Relaxed structures from a DFT study of the I2 stacking fault on (0001) in a random hcp Ru0.833Ir0.167 alloy

They can include metastable forms and reference structures, such as a clean host or a free molecule. Learned potentials proposed many of the starting structures, and made any amorphous part.

The alloy (Ir12Ru60), relaxed in r2SCAN:
72
Lattice="8.1323 -4.6952 0 0 9.3903 0 1.3554 0.7825 12.9133" pbc="T T T"
Ru 5.432 -1.57 1.074
Ru 8.138 -1.567 1.073
Ru 1.349 0.788 1.071
Ru 4.069 0.795 1.061
Ru 6.785 0.786 1.071
Ru 2.707 3.129 1.07
Ru 5.425 3.13 1.063
Ru 8.129 3.133 1.068
Ru 1.351 5.473 1.072
Ir 4.07 5.469 1.068
Ru 6.782 5.476 1.071
Ir 2.7 7.827 1.063
Ru 8.137 -3.13 3.192
Ir 4.069 -0.78 3.201
Ru 6.795 -0.785 3.191
Ru 2.7 1.576 3.195
Ir 5.431 1.577 3.2
Ru 8.135 1.563 3.195
Ru 1.352 3.909 3.196
Ru 4.066 3.91 3.201
Ru 6.783 3.914 3.197
Ru 2.702 6.248 3.206
Ru 5.438 6.252 3.2
Ru 1.336 8.617 3.196
Ru 8.139 -1.565 5.343
Ru 1.346 0.789 5.341
Ru 2.7 3.126 5.328
Ru 5.428 3.131 5.341
Ru 8.123 3.132 5.342
Ru 1.342 5.464 5.33
Ru 4.07 5.464 5.324
Ru 6.784 5.473 5.339
Ir 2.692 7.827 5.341
Ir 5.437 -1.569 5.352
Ru 4.062 0.797 5.352
Ru 6.785 0.787 5.356
Ru 8.13 -3.129 7.462
Ru 4.066 -0.776 7.481
Ru 6.784 -0.782 7.477
Ru 2.707 1.564 7.457
Ru 5.424 1.567 7.473
Ru 8.127 1.566 7.47
Ru 1.347 3.91 7.463
Ir 4.072 3.907 7.462
Ru 6.781 3.911 7.467
Ir 2.705 6.26 7.48
Ru 5.429 6.256 7.476
Ru 1.344 8.61 7.467
Ru 5.423 -1.57 9.611
Ru 8.115 -1.562 9.606
Ir 1.349 0.77 9.622
Ru 4.076 0.77 9.604
Ru 6.774 0.787 9.602
Ir 2.71 3.129 9.631
Ru 5.442 3.129 9.624
Ru 8.122 3.128 9.607
Ru 1.339 5.485 9.614
Ru 4.077 5.493 9.628
Ru 6.767 5.482 9.607
Ru 2.714 7.822 9.629
Ru 6.793 -2.36 11.83
Ru 2.696 -0.004 11.833
Ir 5.418 0.011 11.814
Ir 8.147 0 11.83
Ru 4.071 2.365 11.849
Ru 6.773 2.373 11.837
Ru 2.715 4.695 11.849
Ru 5.426 4.691 11.83
Ru 1.355 7.046 11.845
Ru 4.052 7.026 11.817
Ru 1.362 2.34 11.85
Ru 8.136 4.69 11.852

The alloy (Ir12Ru60), relaxed in r2SCAN:
72
Lattice="8.1323 -4.6952 0 0 9.3904 0 -1.3554 -0.7825 12.9131" pbc="T T T"
Ir 6.792 -2.356 1.092
Ir 4.045 -2.342 1.087
Ru 0.005 -0.005 1.083
Ru 2.71 0.015 1.094
Ru 5.403 0.018 1.086
Ru 1.369 2.344 1.096
Ru 4.062 2.353 1.098
Ru 6.768 2.352 1.078
Ru 0.024 4.694 1.092
Ru 2.704 4.685 1.099
Ru 5.415 4.672 1.101
Ru 1.357 7.04 1.09
Ru 6.774 -3.917 3.23
Ru 2.712 -1.568 3.245
Ru 5.413 -1.561 3.239
Ru 1.362 0.784 3.234
Ru 4.062 0.787 3.237
Ir 6.772 0.782 3.236
Ru 0.011 3.134 3.237
Ru 2.71 3.132 3.24
Ru 5.413 3.133 3.238
Ru 1.362 5.474 3.239
Ru 4.061 5.47 3.246
Ir 0.004 7.825 3.231
Ru 4.054 -2.355 5.357
Ir 6.775 -2.344 5.364
Ir 0 -0.005 5.379
Ru 2.71 -0.001 5.355
Ru 5.418 0.004 5.36
Ru 6.771 2.345 5.382
Ru 1.364 2.355 5.36
Ru 4.064 2.356 5.355
Ru 0.012 4.698 5.376
Ru 2.71 4.693 5.363
Ru 5.409 4.687 5.367
Ru 1.359 7.033 5.377
Ru 6.776 -3.921 7.522
Ru 2.704 -1.579 7.501
Ir 5.42 -1.57 7.514
Ru 1.352 0.783 7.501
Ir 4.069 0.795 7.496
Ru 6.787 0.791 7.516
Ru 0.01 3.139 7.511
Ru 2.716 3.141 7.5
Ru 5.423 3.136 7.515
Ru 1.359 5.478 7.509
Ru 4.06 5.471 7.509
Ru 0 7.819 7.522
Ru 4.058 -2.352 9.634
Ru 6.782 -2.351 9.639
Ru -0.007 -0.005 9.641
Ir 2.706 -0.005 9.645
Ru 5.429 0.009 9.646
Ru 6.779 2.348 9.637
Ir 1.356 2.355 9.638
Ru 4.073 2.356 9.643
Ru 0.005 4.699 9.637
Ru 2.71 4.697 9.631
Ru 5.426 4.691 9.633
Ru 1.35 7.037 9.635
Ru 6.798 -3.931 11.78
Ru 2.695 -1.557 11.789
Ir 5.433 -1.55 11.79
Ru 1.347 0.778 11.796
Ru 4.076 0.797 11.794
Ru 6.784 0.792 11.773
Ru 0.007 3.136 11.794
Ru 2.712 3.13 11.786
Ru 5.427 3.118 11.782
Ru 1.337 5.482 11.776
Ir 4.059 5.464 11.779
Ru -0.006 7.824 11.777

The alloy (Ir12Ru60), relaxed in r2SCAN:
72
Lattice="8.1323 -4.6952 0 0 9.3904 0 0 -1.5651 12.9131" pbc="T T T"
Ru 6.787 -3.943 1.028
Ru 2.699 -1.56 1.005
Ir 5.399 -1.562 1.049
Ru 1.36 0.777 1.014
Ru 4.051 0.795 1.021
Ru 6.769 0.82 1.024
Ir 0.024 3.124 1.031
Ru 2.722 3.131 1.019
Ru 5.423 3.124 1.009
Ru 8.13 3.136 1.011
Ru 1.37 5.493 1.007
Ru 4.055 5.458 1.02
Ru 8.114 -4.693 3.223
Ru 4.082 -2.354 3.249
Ru 6.762 -2.356 3.243
Ru 2.723 0.009 3.238
Ru 5.41 0.003 3.243
Ir 8.127 0.001 3.242
Ru 1.376 2.346 3.236
Ru 4.064 2.346 3.248
Ru 6.757 2.352 3.244
Ru 2.733 4.689 3.245
Ru 5.417 4.689 3.25
Ir 1.362 7.046 3.225
Ru 5.412 -3.137 5.38
Ir 1.357 -0.788 5.393
Ru 4.065 -0.784 5.378
Ru 6.775 -0.779 5.379
Ir 0.002 1.566 5.377
Ru 2.718 1.569 5.384
Ru 5.422 1.575 5.383
Ru 8.13 1.566 5.398
Ru 1.365 3.915 5.395
Ru 4.064 3.911 5.388
Ru 6.771 3.907 5.39
Ru 2.711 6.252 5.394
Ru 8.131 -4.707 7.531
Ru 4.054 -2.364 7.505
Ir 6.776 -2.353 7.522
Ru 2.704 -0.002 7.512
Ir 5.424 0.01 7.508
Ru 1.366 2.355 7.516
Ru 4.068 2.354 7.503
Ru 6.781 2.351 7.518
Ru 0.01 4.704 7.519
Ru 2.711 4.694 7.513
Ru 5.415 4.684 7.509
Ru 1.353 7.033 7.527
Ru 5.412 -3.135 9.645
Ru 4.064 3.917 9.648
Ru 6.78 3.907 9.648
Ru 1.344 -0.789 9.664
Ir 4.062 -0.787 9.663
Ru 6.788 -0.77 9.664
Ru 0.005 1.561 9.653
Ir 2.711 1.576 9.659
Ru 5.43 1.577 9.667
Ru 1.359 3.922 9.661
Ru 0.003 6.26 9.667
Ru 2.703 6.255 9.659
Ru 4.054 -2.347 11.786
Ir 6.78 -2.34 11.783
Ru 0.004 -0.009 11.784
Ru 2.709 0 11.796
Ru 5.426 0.008 11.796
Ru 6.781 2.348 11.786
Ru 1.363 2.35 11.787
Ru 4.068 2.35 11.792
Ru 0.002 4.701 11.784
Ru 2.706 4.697 11.789
Ir 5.418 4.688 11.779
Ru 1.352 7.04 11.787

The alloy (Ir12Ru60), relaxed in r2SCAN:
72
Lattice="8.1323 -4.6952 0 0 9.3904 0 1.3554 -0.7825 12.9133" pbc="T T T"
Ir 5.412 -1.564 1.039
Ir 8.141 -1.565 1.031
Ru 1.358 0.78 1.016
Ru 4.063 0.788 1.025
Ru 6.775 0.796 1.022
Ru 2.716 3.13 1.026
Ru 5.422 3.133 1.021
Ru 8.13 3.133 1.01
Ru 1.36 5.482 1.016
Ru 4.059 5.47 1.026
Ru 6.777 5.467 1.026
Ru 2.705 7.824 1.015
Ru 8.124 -3.135 3.168
Ir 1.356 -0.777 3.168
Ru 4.074 -0.779 3.174
Ru 6.766 -0.777 3.187
Ru 2.72 1.573 3.159
Ru 5.409 1.576 3.163
Ir 8.125 1.559 3.178
Ru 1.371 3.915 3.171
Ru 4.065 3.915 3.161
Ru 6.763 3.923 3.164
Ru 2.722 6.244 3.159
Ru 5.416 6.251 3.177
Ru 6.758 -2.361 5.381
Ir 2.722 -0.01 5.388
Ru 5.421 -0.005 5.379
Ru 8.136 0.01 5.377
Ir 1.358 2.356 5.372
Ru 4.079 2.36 5.392
Ru 6.774 2.361 5.395
Ru 2.723 4.704 5.392
Ru 5.425 4.693 5.396
Ru 8.114 4.688 5.395
Ru 1.358 7.031 5.406
Ru 4.073 7.032 5.397
Ru 5.414 -1.576 7.529
Ir 8.134 -1.569 7.536
Ru 1.352 0.776 7.55
Ru 4.06 0.782 7.53
Ir 6.779 0.789 7.527
Ru 2.717 3.136 7.535
Ru 5.423 3.135 7.53
Ru 8.136 3.133 7.536
Ru 1.366 5.483 7.539
Ru 4.067 5.479 7.538
Ru 6.773 5.471 7.535
Ru 2.71 7.82 7.541
Ru 6.769 -2.354 9.657
Ru 2.702 -0.01 9.666
Ir 5.418 -0.005 9.676
Ru 8.145 0.012 9.672
Ru 1.363 2.34 9.666
Ir 4.066 2.355 9.669
Ru 6.787 2.359 9.672
Ru 2.716 4.702 9.661
Ru 5.42 4.694 9.652
Ru 8.139 4.686 9.657
Ru 1.361 7.041 9.662
Ru 4.059 7.036 9.66
Ru 5.402 -1.565 11.808
Ir 8.136 -1.553 11.79
Ru 1.363 0.769 11.802
Ru 4.063 0.781 11.823
Ru 6.778 0.795 11.82
Ru 2.721 3.137 11.807
Ru 5.421 3.13 11.821
Ru 8.138 3.127 11.807
Ru 1.358 5.489 11.803
Ru 4.057 5.48 11.808
Ir 6.77 5.464 11.794
Ru 2.706 7.822 11.807

The alloy (Ir12Ru60), relaxed in r2SCAN:
72
Lattice="8.1323 -4.6952 0 0 9.3904 0 -1.3554 0.7825 12.9134" pbc="T T T"
Ru 1.362 0.777 1.032
Ru 4.062 0.791 1.047
Ru 6.774 0.798 1.043
Ir 0.013 3.127 1.046
Ru 2.72 3.13 1.046
Ru 5.422 3.132 1.048
Ru 1.366 5.481 1.033
Ru 6.78 5.462 1.047
Ru 0 7.826 1.023
Ru 2.708 7.822 1.034
Ir 5.41 -1.565 1.057
Ru 4.06 5.466 1.056
Ir 1.358 -0.784 3.165
Ru 4.066 -0.783 3.181
Ru 6.771 -0.777 3.178
Ru -0.001 1.56 3.164
Ru 2.716 1.568 3.168
Ru 5.418 1.572 3.17
Ru 1.367 3.914 3.172
Ru 4.067 3.912 3.171
Ru 6.772 3.916 3.169
Ir -0.002 6.26 3.175
Ru 2.716 6.255 3.168
Ru 5.418 6.252 3.179
Ru 2.727 -1.571 5.324
Ru 5.411 -1.571 5.314
Ir 1.357 0.782 5.336
Ru 4.078 0.783 5.302
Ru 6.775 0.786 5.322
Ir -0.003 3.134 5.33
Ru 2.724 3.143 5.304
Ru 5.419 3.136 5.31
Ru 1.374 5.477 5.32
Ru 4.066 5.479 5.312
Ru 6.755 5.468 5.309
Ru -0.018 7.819 5.33
Ru 6.77 -2.361 7.548
Ru 2.698 -0.025 7.542
Ir 5.431 -0.008 7.524
Ru 1.341 2.338 7.53
Ir 4.075 2.364 7.524
Ru 6.795 2.359 7.542
Ru 0.002 4.707 7.536
Ru 2.713 4.714 7.535
Ru 5.427 4.709 7.547
Ru 1.354 7.044 7.548
Ru 4.056 7.036 7.538
Ru -0.008 9.38 7.547
Ru 4.058 -0.787 9.675
Ru 6.781 -0.786 9.682
Ru -0.007 1.562 9.685
Ir 2.707 1.563 9.686
Ru 5.428 1.574 9.692
Ir 1.355 3.919 9.681
Ru 4.074 3.919 9.694
Ru 6.777 3.911 9.685
Ru 0 6.267 9.686
Ru 2.71 6.259 9.679
Ru 5.424 6.252 9.681
Ru 1.349 8.605 9.684
Ru 6.785 -2.36 11.803
Ru 2.693 0.002 11.819
Ir 5.425 0.011 11.803
Ru 1.352 2.346 11.829
Ru 4.066 2.36 11.826
Ru 6.779 2.356 11.81
Ru 0.01 4.701 11.814
Ru 2.712 4.694 11.823
Ru 5.423 4.691 11.813
Ru 1.347 7.044 11.808
Ir 4.059 7.03 11.808
Ru -0.005 9.389 11.805

The alloy (Ir12Ru60), relaxed in r2SCAN:
72
Lattice="8.1323 -4.6952 0 0 9.3904 0 0 1.5651 12.9129" pbc="T T T"
Ru 1.361 0.782 1.037
Ru 6.772 0.801 1.046
Ru 5.418 3.132 1.048
Ru 8.131 3.132 1.031
Ru 1.364 5.482 1.04
Ru 2.709 7.825 1.038
Ir 5.408 -1.563 1.07
Ru 4.062 0.793 1.05
Ir 0.012 3.131 1.057
Ru 2.722 3.133 1.051
Ru 4.061 5.466 1.059
Ru 6.778 5.465 1.055
Ru 8.129 -3.138 3.183
Ru 4.065 -0.783 3.202
Ru 6.768 -0.778 3.196
Ru 2.72 1.569 3.185
Ru 5.416 1.57 3.192
Ir 8.128 1.562 3.189
Ru 1.374 3.912 3.191
Ru 4.067 3.91 3.195
Ru 6.765 3.915 3.192
Ru 2.717 6.253 3.197
Ru 5.415 6.25 3.205
Ir 1.358 8.606 3.18
Ru 5.412 -1.569 5.317
Ir 1.358 0.779 5.33
Ru 4.067 0.782 5.312
Ru 6.773 0.786 5.318
Ir -0.001 3.132 5.32
Ru 2.72 3.133 5.319
Ru 5.419 3.136 5.314
Ru 8.127 3.129 5.333
Ru 1.363 5.478 5.324
Ru 4.067 5.475 5.321
Ru 6.769 5.474 5.315
Ru 2.715 7.821 5.325
Ru 4.065 3.924 7.448
Ru 8.129 -3.141 7.484
Ru 4.054 -0.8 7.467
Ir 6.774 -0.792 7.485
Ru 2.703 1.561 7.467
Ir 5.42 1.57 7.468
Ru 1.37 3.922 7.468
Ru 6.779 3.92 7.462
Ru 5.413 6.245 7.463
Ru 0.012 6.277 7.466
Ru 2.715 6.264 7.453
Ru 1.353 8.599 7.472
Ru 6.789 -2.366 9.688
Ru 2.701 -0.008 9.693
Ru 5.414 -0.008 9.677
Ru 1.34 2.338 9.692
Ir 4.059 2.342 9.685
Ru 6.792 2.369 9.684
Ru 0.009 4.697 9.683
Ir 2.705 4.706 9.679
Ru 5.437 4.702 9.694
Ru 8.131 4.696 9.69
Ru 4.064 7.049 9.684
Ru 1.357 7.056 9.691
Ir 5.416 -1.574 11.825
Ru 1.353 0.781 11.832
Ru 4.054 0.786 11.834
Ir 6.78 0.791 11.814
Ru 0.008 3.121 11.828
Ru 2.711 3.13 11.843
Ru 5.423 3.141 11.841
Ru 1.367 5.481 11.835
Ru 4.069 5.476 11.842
Ru 6.778 5.472 11.837
Ru 0.003 7.831 11.83
Ru 2.705 7.824 11.836

The alloy (Ir12Ru60), relaxed in r2SCAN:
72
Lattice="8.1323 -4.6952 0 0 9.3904 0 1.3554 0.7825 12.9132" pbc="T T T"
Ir 5.413 -1.565 1.078
Ir 8.141 -1.567 1.069
Ru 1.358 0.782 1.058
Ru 4.067 0.789 1.07
Ru 6.773 0.794 1.068
Ru 2.719 3.134 1.069
Ru 5.419 3.134 1.072
Ru 8.128 3.129 1.059
Ru 1.362 5.478 1.065
Ru 4.063 5.47 1.079
Ru 6.776 5.47 1.074
Ru 2.713 7.824 1.062
Ru 8.129 -3.136 3.195
Ru 4.069 -0.783 3.207
Ru 6.769 -0.777 3.209
Ru 2.722 1.571 3.185
Ru 5.418 1.574 3.193
Ir 8.13 1.564 3.2
Ru 1.374 3.915 3.197
Ru 4.068 3.915 3.194
Ru 6.768 3.919 3.196
Ru 2.72 6.254 3.198
Ru 5.416 6.253 3.211
Ir 1.36 8.607 3.188
Ru 5.406 -1.572 5.335
Ir 8.132 -1.562 5.333
Ir 1.358 0.778 5.346
Ru 4.065 0.782 5.326
Ru 6.77 0.788 5.333
Ru 2.722 3.137 5.336
Ru 5.417 3.137 5.33
Ru 1.367 5.481 5.348
Ru 4.066 5.472 5.345
Ru 6.764 5.469 5.344
Ru 8.127 3.128 5.358
Ru 2.716 7.818 5.351
Ru 8.131 -3.137 7.482
Ru 4.059 -0.792 7.466
Ir 6.774 -0.786 7.48
Ru 2.708 1.563 7.462
Ir 5.419 1.575 7.464
Ru 8.138 1.57 7.472
Ru 1.363 3.919 7.47
Ru 4.07 3.918 7.463
Ru 6.774 3.914 7.468
Ru 2.715 6.26 7.464
Ru 5.415 6.254 7.467
Ru 1.356 8.601 7.477
Ru 5.406 -1.582 9.614
Ru 8.131 -1.574 9.613
Ru 1.337 0.776 9.617
Ir 4.061 0.769 9.633
Ru 6.793 0.796 9.63
Ir 2.703 3.142 9.62
Ru 8.136 3.135 9.606
Ru 5.442 3.151 9.618
Ru 1.357 5.488 9.605
Ru 4.068 5.483 9.613
Ru 6.775 5.472 9.604
Ru 2.703 7.811 9.61
Ir 6.768 -2.37 11.82
Ru 2.71 -0.006 11.843
Ru 5.399 0.012 11.838
Ir 8.134 0.024 11.807
Ru 1.369 2.325 11.832
Ru 6.773 2.363 11.839
Ru 2.737 4.706 11.836
Ru 5.416 4.682 11.842
Ru 8.143 4.688 11.845
Ru 4.054 7.036 11.843
Ru 1.361 7.059 11.839
Ru 4.076 2.35 11.852
